Relaxed surfaces of Hf3C2S2 (R-3m)

Miller indices refer to the conventional cell with roughly a = 3.4 Å, c = 34.4 Å. A slab's termination, or an adsorbate's site, needn't be the most stable one. Unless it was free, the lattice is the bulk crystal's, which may come from another functional.

A (0001) slab (2 C, 3 Hf and 2 S atoms), relaxed in r2SCAN:
7
Lattice="3.3839 0 0 -1.692 2.9306 0 0 0 23.4102" pbc="T T F"
S 0 0 7.5
Hf 0 1.954 9.06
C 1.692 0.977 10.371
Hf 0 0 11.705
C 0 1.954 13.039
Hf 1.692 0.977 14.351
S 0 0 15.91
